Relaxed point defects in KCdB3O6 (C2/c)

Each is one defect in a periodic cell, named by the atoms that it adds and removes. Nearby atoms may have rearranged, and its site needn't be the most stable one. Unless it was free, the lattice is the bulk crystal's, which may come from another functional.

O in place of one B atom (B35Cd12K12O73, charge +1), loosely relaxed in r2SCAN:
132
Lattice="-10.8043 -6.6378 0.0472 -10.8043 6.6378 0.0472 -0.0544 -6.6378 -11.9344" pbc="T T T"
O -2.731 -7.574 -11.235
O -9.988 -7.653 -11.124
O -17.179 -7.621 -11.128
O -15.318 -9.061 -10.847
O -8.126 -9.089 -10.845
B -15.902 -7.793 -10.78
B -8.705 -7.819 -10.793
O -11.719 -2.411 -10.833
B -12.276 -1.131 -10.792
O -9.845 -3.861 -10.553
O -13.422 -10.482 -10.544
B -6.793 -9.322 -10.457
Cd -3.704 -5.721 -10.485
O -17.037 -3.875 -10.486
B -13.99 -9.296 -10.448
O -7.92 -6.756 -10.359
Cd -18.103 -5.76 -10.363
Cd -10.903 -5.76 -10.419
K -7.158 -3.541 -10.355
B -10.396 -2.67 -10.428
K -10.744 -10.227 -10.331
O -15.125 -6.737 -10.309
K -14.351 -3.512 -10.333
O -11.492 -0.092 -10.304
O -6.062 -8.219 -9.996
B -13.778 -6.902 -9.969
B -6.569 -6.918 -10.025
O -13.272 -8.203 -9.945
O -9.667 -1.589 -9.915
B -10.154 -0.28 -9.937
O -5.814 -5.856 -9.735
O -13.019 -5.843 -9.677
O -20.197 -5.868 -9.582
O -3.253 -5.619 -8.173
O -10.437 -5.605 -8.119
O -17.65 -5.625 -8.038
O -10.2 -7.959 -7.852
O -13.78 -1.337 -7.926
O -6.577 -1.344 -7.867
B -9.702 -6.658 -7.759
B -13.315 -0.031 -7.767
B -16.907 -6.675 -7.691
O -13.588 -3.658 -7.576
O -6.364 -3.671 -7.568
K -1.907 -3.31 -7.593
O -10.007 -10.285 -7.515
B -9.467 -9.082 -7.458
Cd -5.368 -5.584 -7.456
K -16.292 -3.3 -7.499
K -9.078 -3.263 -7.517
B -13.054 -2.454 -7.502
B -5.837 -2.464 -7.479
Cd -12.563 -5.552 -7.418
Cd -8.972 1.09 -7.359
O -8.4 -6.49 -7.277
O -15.61 -6.501 -7.187
O -12.042 0.148 -7.215
O -8.161 -8.856 -6.983
B -7.596 -7.576 -6.953
O -11.762 -2.218 -6.994
O -4.536 -2.229 -6.991
B -14.794 -7.582 -6.882
B -11.211 -0.932 -6.921
O -6.301 -7.424 -6.656
O -13.501 -7.416 -6.567
O -9.926 -0.773 -6.606
O -11.755 -5.547 -5.23
O -15.328 0.931 -5.192
O -8.204 1.045 -5.167
O -2.89 -4.133 -5.018
B -10.477 -5.417 -4.861
O -9.877 -4.163 -4.901
O -17.118 -4.182 -4.844
O -0.923 -2.759 -4.813
B -14.094 1.179 -4.777
B -6.928 1.203 -4.823
B -15.778 -3.974 -4.466
B -8.554 -3.953 -4.482
O -15.197 -2.795 -4.547
O -7.98 -2.771 -4.547
Cd -9.016 -0.886 -4.458
Cd -12.865 -7.191 -4.395
O -9.73 -6.496 -4.394
K -12.514 -3.011 -4.401
Cd -16.352 -0.949 -4.437
K -19.734 -3.089 -4.318
K -5.392 -3.12 -4.343
O -6.183 0.132 -4.336
O -13.255 0.263 -4.196
O -12.324 2.995 -4.101
B -8.378 -6.359 -4.029
O -15.076 -5.097 -3.997
O -7.853 -5.066 -3.998
B -4.838 0.264 -4.006
B -11.904 0.38 -3.944
O -11.257 1.61 -3.947
O -18.452 -0.793 -3.678
O -4.103 -0.806 -3.686
O -11.129 -0.666 -3.68
O -1.407 -1.087 -2.336
O -15.866 -1.034 -2.168
O -8.627 -1.057 -2.13
O -11.952 -5.368 -2.041
B -11.48 -6.673 -1.873
O -15.566 1.315 -1.932
O -8.381 1.3 -1.897
B -15.114 0.002 -1.789
B -7.889 -0.002 -1.775
O -11.756 -3.03 -1.715
B -11.244 -4.242 -1.591
O -4.542 -3.01 -1.601
O -8.168 3.633 -1.638
K -7.271 -3.402 -1.506
K -14.488 -3.338 -1.53
B -14.827 2.416 -1.488
B -7.637 2.427 -1.53
Cd -10.718 -1.161 -1.351
Cd -17.96 -1.107 -1.366
Cd -3.53 -1.112 -1.417
K -10.85 3.21 -1.401
O -10.232 -6.853 -1.29
O -6.59 -0.168 -1.288
O -13.843 -0.202 -1.248
O -6.333 2.203 -1.06
B -9.416 -5.763 -0.965
O -9.98 -4.482 -1.028
B -5.769 0.92 -1.005
O -13.537 2.161 -0.992
B -13.003 0.866 -0.943
O -11.71 0.694 -0.666
O -4.471 0.775 -0.736
O -18.937 0.725 -0.605

O in place of one B atom (B35Cd12K12O73, charge -1), loosely relaxed in r2SCAN:
132
Lattice="-10.8043 -6.6378 0.0472 -10.8043 6.6378 0.0472 -0.0544 -6.6378 -11.9344" pbc="T T T"
O -9.975 -7.416 -11.196
O -2.729 -7.403 -11.239
O -17.174 -7.451 -11.122
B -8.687 -7.568 -10.899
B -12.248 -0.934 -10.891
O -15.302 -8.866 -10.819
O -8.121 -8.853 -10.849
B -15.899 -7.598 -10.766
O -11.713 -2.227 -10.813
O -7.865 -6.489 -10.576
Cd -3.707 -5.529 -10.57
O -11.41 0.138 -10.601
O -13.435 -10.287 -10.371
K -10.737 -9.946 -10.354
B -13.988 -9.085 -10.378
B -6.822 -9.086 -10.362
Cd -18.073 -5.581 -10.411
Cd -10.967 -5.589 -10.403
K -7.2 -3.297 -10.359
K -14.388 -3.26 -10.286
B -10.416 -2.476 -10.328
O -15.167 -6.547 -10.234
O -17.106 -3.655 -10.203
O -9.909 -3.69 -10.228
B -6.558 -6.66 -10.108
B -10.129 -0.052 -10.075
O -6.078 -7.965 -9.983
O -13.268 -7.973 -9.937
B -13.815 -6.684 -9.935
O -9.668 -1.363 -9.934
O -5.807 -5.608 -9.78
O -20.188 -5.643 -9.667
O -13.073 -5.623 -9.608
O -3.212 -5.844 -8.32
O -17.616 -5.82 -8.078
O -10.493 -5.827 -8.104
O -10.206 -8.186 -7.876
O -6.559 -1.545 -7.904
B -13.268 -0.243 -7.897
B -16.872 -6.877 -7.757
B -9.722 -6.878 -7.821
O -13.788 -1.541 -7.836
K -1.917 -3.579 -7.578
O -11.918 -0.08 -7.567
O -8.382 -6.698 -7.46
Cd -5.283 -5.719 -7.461
K -16.298 -3.496 -7.451
K -9.116 -3.535 -7.476
B -9.467 -9.281 -7.41
O -6.422 -3.85 -7.407
B -5.859 -2.661 -7.426
Cd -8.94 0.914 -7.416
O -15.559 -6.721 -7.291
Cd -12.604 -5.73 -7.329
O -20.822 -3.838 -7.3
B -13.07 -2.621 -7.305
O -13.619 -3.817 -7.23
B -7.57 -7.755 -7.052
O -18.947 -2.397 -6.963
O -4.544 -2.439 -6.972
B -11.156 -1.103 -7.005
B -14.765 -7.806 -6.931
O -11.766 -2.357 -6.852
O -6.288 -7.585 -6.743
O -9.86 -0.966 -6.716
O -13.472 -7.66 -6.633
O -15.306 0.741 -5.304
O -11.77 -5.885 -5.171
O -8.102 0.764 -5.234
O -13.35 2.043 -5.02
B -10.476 -5.728 -4.897
O -17.058 -4.438 -4.864
O -9.911 -4.446 -4.861
B -6.816 0.921 -4.924
O -9.666 -6.813 -4.597
O -6.016 -0.157 -4.563
O -11.767 -0.049 -4.634
Cd -12.643 -7.81 -4.451
Cd -16.286 -1.068 -4.474
Cd -9.057 -1.092 -4.514
B -14.243 1.059 -4.535
B -12.111 2.324 -4.475
B -15.74 -4.198 -4.427
B -8.604 -4.221 -4.387
O -15.215 -2.991 -4.404
K -19.725 -3.373 -4.34
K -12.544 -3.395 -4.308
K -5.378 -3.351 -4.317
O -8.067 -3.014 -4.322
O -11.191 1.284 -4.214
O -11.638 3.547 -4.242
B -8.358 -6.653 -4.119
B -4.696 0.017 -4.133
O -15.002 -5.32 -4.026
O -7.878 -5.343 -3.989
O -18.422 -1.069 -3.759
O -11.184 -1.014 -3.805
O -3.962 -1.043 -3.788
O -14.053 0.613 -3.278
O -15.818 -0.79 -2.303
O -8.714 -0.75 -2.196
O -1.431 -0.821 -2.22
B -14.94 0.307 -2.112
B -11.474 -6.403 -1.878
O -11.961 -5.094 -1.927
B -7.939 0.291 -1.885
O -8.413 1.608 -1.895
O -15.685 1.576 -1.798
O -10.135 -6.578 -1.519
B -11.218 -3.99 -1.48
K -7.329 -3.127 -1.516
K -14.495 -2.98 -1.509
O -11.745 -2.782 -1.507
Cd -3.541 -0.958 -1.461
Cd -10.874 -0.775 -1.482
O -6.593 0.103 -1.538
K -10.936 3.46 -1.496
Cd -17.806 -0.87 -1.427
B -7.657 2.7 -1.43
O -4.683 -2.771 -1.281
B -14.965 2.635 -1.311
O -8.189 3.899 -1.333
B -9.344 -5.532 -1.054
B -5.769 1.146 -1.118
O -6.323 2.428 -1.064
O -9.918 -4.251 -1.014
O -13.924 0.035 -1.029
O -13.632 2.411 -0.883
O -4.486 0.953 -0.802
B -13.099 1.106 -0.835
O -18.879 0.931 -0.65
O -11.766 0.999 -0.59

O in place of one B atom (B35Cd12K12O73, charge -3), loosely relaxed in r2SCAN:
132
Lattice="-10.8043 -6.6378 0.0472 -10.8043 6.6378 0.0472 -0.0544 -6.6378 -11.9344" pbc="T T T"
O -2.77 -7.479 -11.26
O -17.21 -7.385 -11.086
B -12.286 -0.986 -10.897
O -15.382 -8.861 -10.819
O -8.039 -8.875 -10.763
O -9.934 -7.476 -10.847
O -11.736 -2.267 -10.78
B -15.937 -7.576 -10.738
B -8.638 -7.591 -10.734
O -13.496 -10.306 -10.639
Cd -3.695 -5.584 -10.57
O -11.468 0.105 -10.645
B -14.047 -9.118 -10.457
O -7.78 -6.501 -10.527
K -10.818 -9.923 -10.363
Cd -10.935 -5.623 -10.384
Cd -18.126 -5.507 -10.416
B -6.735 -9.093 -10.315
K -7.185 -3.298 -10.32
B -10.42 -2.484 -10.327
O -15.168 -6.564 -10.191
O -17.017 -3.666 -10.164
O -9.9 -3.692 -10.22
K -14.341 -3.334 -10.211
B -6.484 -6.665 -10.055
B -10.169 -0.053 -10.148
O -9.665 -1.348 -10.033
O -13.315 -8.055 -9.932
O -5.984 -7.97 -9.948
B -13.813 -6.75 -9.908
O -20.248 -5.622 -9.772
O -5.751 -5.608 -9.705
O -13.047 -5.708 -9.59
O -3.147 -5.778 -8.344
O -17.706 -5.872 -8.108
O -10.467 -5.795 -8.033
O -6.563 -1.593 -7.903
O -13.769 -1.477 -7.869
B -13.189 -0.195 -7.916
B -16.935 -6.9 -7.766
O -10.217 -8.151 -7.73
B -9.712 -6.854 -7.747
O -11.865 -0.055 -7.604
K -9.13 -3.482 -7.483
Cd -9.062 0.833 -7.46
B -9.438 -9.264 -7.397
O -8.354 -6.684 -7.44
Cd -5.16 -5.745 -7.383
O -20.76 -3.834 -7.399
O -13.684 -3.777 -7.371
K -16.347 -3.54 -7.409
B -5.825 -2.673 -7.39
B -13.042 -2.6 -7.413
O -15.636 -6.691 -7.28
Cd -12.577 -5.631 -7.322
O -6.349 -3.878 -7.316
K -1.834 -3.631 -7.197
B -7.543 -7.736 -7.025
O -18.912 -2.382 -6.962
O -11.733 -2.442 -7.044
O -4.513 -2.395 -6.964
B -14.785 -7.737 -6.933
O -9.819 -1.039 -6.757
O -6.266 -7.564 -6.693
B -11.237 -1.055 -6.696
O -13.504 -7.537 -6.642
O -11.828 -0.644 -5.391
O -8.119 0.788 -5.258
O -11.713 -5.838 -5.164
O -15.152 0.654 -5.226
B -10.414 -5.706 -4.894
O -9.811 -4.446 -4.874
B -6.847 0.927 -4.924
O -17.083 -4.434 -4.829
O -13.314 2.001 -4.669
O -9.636 -6.813 -4.576
O -0.863 -2.964 -4.574
Cd -9.005 -1.152 -4.631
O -6.044 -0.159 -4.568
Cd -12.641 -7.735 -4.458
K -12.636 -3.409 -4.463
B -15.773 -4.207 -4.384
B -8.5 -4.245 -4.402
Cd -16.252 -1.068 -4.4
B -14.074 0.87 -4.414
K -5.255 -3.459 -4.345
K -19.85 -3.436 -4.284
O -7.943 -3.051 -4.304
O -15.245 -3.007 -4.345
O -11.158 -1.38 -4.299
B -8.322 -6.683 -4.114
B -4.729 0.004 -4.13
B -12.054 2.414 -4.126
O -7.791 -5.391 -4.03
O -15.033 -5.333 -3.997
O -3.982 -1.051 -3.801
O -18.418 -1.111 -3.717
O -13.891 0.108 -3.284
O -11.284 1.672 -3.336
O -8.917 -0.591 -2.344
Cd -11.33 -0.343 -2.331
O -15.825 -0.872 -2.19
O -1.446 -0.69 -2.19
B -14.846 0.155 -2.109
O -15.493 1.516 -2.072
B -11.496 -6.254 -1.872
O -11.975 -4.946 -1.948
B -8.103 0.373 -1.946
O -8.481 1.72 -1.873
O -11.715 -2.591 -1.72
B -11.211 -3.791 -1.607
K -7.422 -2.815 -1.556
O -6.763 0.094 -1.572
O -10.148 -6.426 -1.526
K -14.443 -3.088 -1.512
Cd -3.56 -1.024 -1.48
O -4.696 -2.857 -1.433
Cd -17.833 -0.799 -1.388
B -14.917 2.572 -1.419
B -7.676 2.741 -1.358
K -10.912 3.468 -1.43
O -8.157 3.954 -1.18
B -9.345 -5.365 -1.112
O -9.905 -4.082 -1.123
B -5.882 1.071 -1.109
O -6.356 2.385 -1.013
O -13.936 0.006 -0.939
O -4.615 0.804 -0.782
O -13.66 2.378 -0.8
O -18.874 1.086 -0.708
B -13.104 1.08 -0.721
O -11.787 0.944 -0.489

O in place of one B atom (B35Cd12K12O73, charge -2, atomic moments summing to 0.9 μB), relaxed in r2SCAN:
132
Lattice="-10.8043 -6.6378 0.0472 -10.8043 6.6378 0.0472 -0.0544 -6.6378 -11.9344" pbc="T T T"
O -2.763 -7.463 -11.264
O -17.21 -7.382 -11.091
O -9.933 -7.441 -10.939
B -12.277 -0.97 -10.907
O -15.377 -8.857 -10.829
O -8.052 -8.855 -10.767
B -8.64 -7.567 -10.767
O -11.725 -2.251 -10.801
B -15.935 -7.573 -10.749
O -13.492 -10.305 -10.647
Cd -3.707 -5.576 -10.577
O -11.461 0.121 -10.637
B -14.046 -9.118 -10.461
O -7.783 -6.482 -10.532
Cd -18.118 -5.505 -10.428
K -10.813 -9.9 -10.339
B -6.75 -9.079 -10.311
Cd -10.924 -5.604 -10.346
K -7.185 -3.293 -10.342
B -10.416 -2.47 -10.325
O -15.163 -6.56 -10.205
O -17.033 -3.652 -10.162
O -9.898 -3.676 -10.194
K -14.344 -3.331 -10.225
B -10.166 -0.039 -10.135
B -6.491 -6.652 -10.047
O -9.668 -1.335 -10.006
O -13.316 -8.056 -9.927
O -5.998 -7.959 -9.935
B -13.814 -6.749 -9.904
O -20.241 -5.611 -9.747
O -5.754 -5.599 -9.69
O -13.048 -5.711 -9.57
O -3.148 -5.796 -8.339
O -17.672 -5.877 -8.108
O -10.458 -5.802 -8.021
O -6.565 -1.599 -7.874
O -13.754 -1.503 -7.882
B -13.2 -0.21 -7.926
B -16.912 -6.913 -7.762
O -10.209 -8.16 -7.743
B -9.7 -6.863 -7.746
O -11.867 -0.067 -7.592
K -9.102 -3.505 -7.498
Cd -9.01 0.864 -7.478
B -9.44 -9.27 -7.379
O -8.343 -6.697 -7.44
Cd -5.18 -5.749 -7.383
K -16.326 -3.529 -7.423
B -5.833 -2.687 -7.369
B -13.036 -2.622 -7.42
O -15.606 -6.718 -7.289
Cd -12.578 -5.686 -7.318
O -6.368 -3.887 -7.287
O -20.779 -3.836 -7.339
O -13.653 -3.798 -7.339
K -1.852 -3.623 -7.208
O -11.709 -2.444 -7.064
B -7.536 -7.752 -7.019
O -18.912 -2.395 -6.951
B -14.775 -7.773 -6.923
O -4.515 -2.424 -6.95
B -11.199 -1.093 -6.819
O -9.823 -1.003 -6.718
O -13.492 -7.588 -6.619
O -17.064 -0.944 -6.635
O -11.917 -0.801 -5.364
O -8.106 0.815 -5.283
O -11.723 -5.866 -5.16
O -15.15 0.652 -5.232
B -10.425 -5.722 -4.893
O -9.841 -4.447 -4.857
B -6.831 0.954 -4.941
O -17.065 -4.414 -4.842
O -13.245 1.923 -4.711
O -9.629 -6.818 -4.592
Cd -8.909 -1.137 -4.647
O -6.047 -0.142 -4.581
Cd -12.647 -7.762 -4.431
B -15.752 -4.199 -4.394
B -8.526 -4.245 -4.398
K -12.627 -3.478 -4.417
O -15.214 -3.002 -4.353
Cd -16.252 -1.074 -4.392
B -14.071 0.846 -4.423
O -11.665 3.633 -4.356
K -5.273 -3.477 -4.342
K -19.827 -3.411 -4.28
O -7.971 -3.046 -4.307
O -11.196 -1.216 -4.329
B -8.321 -6.677 -4.117
B -4.727 0.006 -4.14
B -12.023 2.333 -4.093
O -7.805 -5.378 -4.031
O -15.023 -5.333 -4.01
O -3.996 -1.057 -3.809
O -18.411 -1.098 -3.711
O -11.234 1.539 -3.361
O -13.895 0.092 -3.289
O -8.947 -0.586 -2.403
O -15.82 -0.877 -2.173
O -1.473 -0.64 -2.187
Cd -11.265 -0.34 -2.128
B -14.844 0.154 -2.111
O -15.496 1.512 -2.088
O -11.976 -4.895 -1.958
B -8.129 0.378 -1.974
B -11.511 -6.214 -1.875
O -8.515 1.715 -1.882
O -11.672 -2.549 -1.825
B -11.187 -3.757 -1.638
O -6.803 0.083 -1.596
O -10.165 -6.391 -1.533
K -14.459 -3.102 -1.503
O -4.724 -2.852 -1.464
K -7.421 -2.817 -1.545
Cd -3.572 -1.026 -1.477
K -10.939 3.493 -1.475
Cd -17.844 -0.796 -1.385
B -14.941 2.58 -1.437
B -7.703 2.738 -1.367
O -8.178 3.953 -1.198
B -9.351 -5.343 -1.113
O -9.901 -4.049 -1.126
B -5.919 1.056 -1.116
O -6.386 2.372 -1.024
O -13.918 0.024 -0.945
O -4.658 0.781 -0.778
O -13.687 2.406 -0.805
O -18.884 1.097 -0.704
B -13.125 1.12 -0.706
O -11.808 1.017 -0.439

K in place of one O atom (B36Cd12K13O71, charge +1), loosely relaxed in r2SCAN:
132
Lattice="-10.8043 -6.6378 0.0472 -10.8043 6.6378 0.0472 -0.0544 -6.6378 -11.9344" pbc="T T T"
O -9.959 -7.512 -11.316
O -17.142 -7.488 -11.132
O -2.833 -7.546 -11.014
O -8.085 -8.93 -10.947
B -8.694 -7.673 -10.924
O -15.31 -8.961 -10.827
B -15.857 -7.673 -10.822
O -11.778 -2.347 -10.678
B -12.336 -1.059 -10.72
K -10.75 -10.041 -10.469
O -13.474 -10.429 -10.374
B -13.991 -9.211 -10.418
B -6.795 -9.145 -10.419
O -15.04 -6.615 -10.433
O -7.958 -6.59 -10.443
Cd -10.89 -5.705 -10.436
Cd -3.799 -5.651 -10.397
Cd -18.064 -5.605 -10.438
O -11.496 0.019 -10.444
O -9.905 -3.782 -10.276
O -17.051 -3.703 -10.299
K -14.35 -3.483 -10.251
K -7.211 -3.329 -10.301
B -10.45 -2.579 -10.283
O -13.212 -8.111 -10.052
O -6.103 -8.019 -9.959
B -13.714 -6.809 -10.033
B -6.631 -6.728 -10.017
B -10.164 -0.158 -10.05
O -9.691 -1.465 -9.915
O -20.193 -5.742 -9.734
O -5.916 -5.659 -9.669
O -12.966 -5.773 -9.646
O -9.72 -8.167 -8.461
O -10.364 -5.903 -8.074
O -3.389 -5.889 -8.122
O -17.546 -5.743 -8.117
B -9.439 -6.854 -8.014
O -6.58 -1.46 -7.891
B -9.142 -9.285 -7.832
B -16.825 -6.819 -7.794
K -1.99 -3.768 -7.77
O -13.815 -1.588 -7.787
B -13.394 -0.265 -7.747
O -20.675 -3.741 -7.636
K -16.18 -3.476 -7.477
B -5.883 -2.596 -7.476
Cd -8.867 0.939 -7.5
O -15.489 -6.709 -7.392
O -8.211 -6.692 -7.371
Cd -5.459 -5.628 -7.362
O -6.508 -3.753 -7.37
K -9.17 -3.452 -7.411
O -12.07 -0.007 -7.358
Cd -12.55 -5.761 -7.338
O -13.513 -3.859 -7.274
B -13.019 -2.64 -7.333
O -4.522 -2.445 -7.171
B -14.697 -7.83 -7.126
B -7.393 -7.781 -7.051
O -18.74 -2.433 -7.125
B -11.205 -1.026 -6.974
O -13.387 -7.749 -6.914
O -11.716 -2.329 -6.914
O -9.919 -0.818 -6.693
O -16.95 -0.976 -6.598
K -11 -8.378 -6.189
O -8.114 0.911 -5.295
O -4.671 -5.687 -5.158
O -11.89 -6.112 -5.014
O -17.061 -4.31 -4.866
O -2.989 -4.053 -4.872
B -6.832 1.053 -4.947
B -14.22 1.236 -4.809
B -10.625 -5.805 -4.719
O -10.149 -4.493 -4.715
O -8.334 -2.944 -4.477
Cd -9.104 -0.921 -4.53
O -6.058 -0.027 -4.543
O -9.703 -6.827 -4.438
B -8.818 -4.164 -4.38
B -15.768 -4.081 -4.352
K -5.588 -3.12 -4.402
Cd -16.246 -0.999 -4.397
O -13.285 0.291 -4.43
K -12.538 -3.18 -4.341
O -15.201 -2.892 -4.348
B -12.611 3 -4.25
K -19.599 -3.33 -4.169
B -8.379 -6.555 -4.039
O -7.997 -5.221 -3.965
Cd -2.01 -1.368 -3.975
B -4.783 0.152 -3.981
B -11.988 0.614 -4.032
O -11.686 2.02 -3.917
O -15.097 -5.187 -3.828
O -18.374 -0.931 -3.696
O -11.115 -0.334 -3.745
O -4.101 -0.906 -3.555
O -8.603 -0.868 -2.274
O -15.812 -0.948 -2.109
O -8.355 1.49 -1.97
B -7.872 0.177 -1.892
O -11.994 -5.158 -1.788
O -1.495 -0.89 -1.815
B -15.083 0.12 -1.778
O -15.605 1.412 -1.85
O -11.711 -2.822 -1.705
B -11.519 -6.455 -1.611
K -7.342 -3.192 -1.581
B -11.202 -4.031 -1.545
K -14.446 -3.281 -1.498
Cd -10.735 -0.892 -1.514
O -8.205 3.784 -1.458
O -4.681 -2.921 -1.408
Cd -17.92 -0.971 -1.359
O -13.759 -0.028 -1.356
O -6.577 0 -1.398
B -14.91 2.531 -1.384
B -7.651 2.585 -1.445
O -10.165 -6.627 -1.309
K -10.891 3.434 -1.316
Cd -3.666 -1.035 -1.223
O -9.886 -4.262 -1.108
B -9.333 -5.55 -1.027
B -12.986 1.062 -0.971
B -5.796 1.067 -0.966
O -6.365 2.342 -0.95
O -13.587 2.326 -0.945
O -18.849 0.923 -0.681
O -11.692 0.929 -0.676
O -4.522 0.895 -0.616

K in place of one O atom (B36Cd12K13O71, charge +3), loosely relaxed in r2SCAN:
132
Lattice="-10.8043 -6.6378 0.0472 -10.8043 6.6378 0.0472 -0.0544 -6.6378 -11.9344" pbc="T T T"
O -17.043 -7.594 -11.192
O -9.861 -7.433 -11.086
O -2.768 -7.558 -11.024
O -8.023 -8.901 -10.864
O -15.216 -9.087 -10.774
B -15.774 -7.785 -10.841
B -8.574 -7.624 -10.768
O -11.684 -2.375 -10.82
B -12.252 -1.102 -10.846
Cd -17.993 -5.661 -10.569
O -11.39 -0.025 -10.645
K -10.599 -9.924 -10.453
B -6.701 -9.186 -10.454
O -14.95 -6.725 -10.473
Cd -3.807 -5.663 -10.545
O -16.974 -3.746 -10.502
B -10.319 -2.582 -10.519
O -9.798 -3.786 -10.395
O -7.784 -6.589 -10.293
Cd -10.889 -5.622 -10.346
K -14.282 -3.583 -10.3
K -7.12 -3.43 -10.342
O -9.508 -1.462 -10.323
B -10.031 -0.185 -10.291
B -13.96 -9.327 -10.202
O -13.423 -10.542 -10.064
O -5.97 -8.11 -9.925
B -13.684 -6.905 -9.927
B -6.469 -6.812 -9.889
O -20.168 -5.746 -9.816
O -13.232 -8.224 -9.748
O -12.939 -5.863 -9.566
O -5.717 -5.779 -9.478
K -11.797 1.205 -8.486
O -17.622 -5.605 -8.284
O -10.411 -5.736 -8.013
O -6.693 -1.287 -7.871
O -10.2 -8.1 -7.771
B -16.935 -6.653 -7.831
B -9.676 -6.799 -7.703
O -3.439 -5.751 -7.737
O -13.993 -1.603 -7.669
K -9.246 -3.348 -7.624
B -14.157 -0.347 -7.596
K -16.284 -3.445 -7.534
Cd -8.83 0.986 -7.528
B -9.457 -9.233 -7.433
O -13.568 -3.867 -7.422
O -20.836 -3.794 -7.45
O -6.595 -3.575 -7.437
B -6.008 -2.395 -7.371
O -8.343 -6.67 -7.299
O -15.657 -6.48 -7.318
Cd -12.516 -5.744 -7.283
K -12.695 -9.495 -7.238
Cd -5.812 -5.489 -7.158
B -13.127 -2.673 -7.2
O -10.332 -0.681 -7.219
B -7.55 -7.771 -6.985
O -18.933 -2.405 -6.983
B -14.939 -7.544 -6.794
O -4.725 -2.178 -6.841
O -11.968 -2.294 -6.574
O -17.059 -0.955 -6.649
O -13.688 -7.371 -6.367
B -11.115 -1.238 -6.329
O -8.105 0.893 -5.356
O -11.747 -5.796 -5.106
O -4.649 -5.688 -5.143
O -13.24 0.051 -5.038
B -14.151 1.135 -4.966
O -17.066 -4.287 -4.948
O -9.897 -4.326 -4.907
O -11.062 -0.82 -4.936
B -6.837 1.093 -4.94
B -10.449 -5.617 -4.849
O -2.776 -4.247 -4.807
B -11.934 0.223 -4.651
O -15.173 -2.873 -4.553
O -8.018 -2.884 -4.567
O -9.633 -6.672 -4.478
B -15.758 -4.051 -4.471
B -8.565 -4.09 -4.534
Cd -16.271 -1.023 -4.43
Cd -8.774 -0.935 -4.436
O -6.112 0.036 -4.399
B -12.246 2.583 -4.366
K -19.737 -3.17 -4.285
O -0.88 -2.873 -4.336
Cd -12.746 -7.575 -4.244
K -12.596 -3.437 -4.165
K -5.339 -3.17 -4.234
B -8.298 -6.485 -4.113
O -7.798 -5.18 -4.128
O -11.484 1.399 -4.133
B -4.783 0.199 -3.953
O -15.084 -5.137 -3.9
O -18.352 -0.894 -3.725
O -4.06 -0.85 -3.577
O -15.757 -0.996 -2.168
O -8.797 -0.875 -2.219
O -1.46 -0.897 -2.022
O -8.439 1.464 -1.966
O -11.974 -5.168 -1.827
B -15.03 0.078 -1.848
B -8.01 0.155 -1.833
O -15.583 1.354 -1.803
B -11.484 -6.479 -1.735
O -11.736 -2.85 -1.555
O -13.661 -0.053 -1.561
B -11.195 -4.065 -1.485
K -14.54 -3.332 -1.508
K -7.279 -3.205 -1.52
O -4.606 -2.963 -1.468
B -7.679 2.553 -1.498
K -10.87 3.41 -1.518
O -8.176 3.767 -1.547
O -10.139 -6.647 -1.414
Cd -17.882 -1.009 -1.419
B -14.858 2.478 -1.404
Cd -3.566 -1.097 -1.313
O -6.736 -0.094 -1.334
Cd -10.749 -1.005 -1.195
B -9.313 -5.587 -1.076
O -9.879 -4.294 -1.068
B -12.93 1.013 -1.044
B -5.889 0.955 -0.981
O -13.527 2.27 -0.988
O -6.395 2.253 -1.007
O -4.608 0.753 -0.655
O -18.826 0.882 -0.746
O -11.661 0.864 -0.641
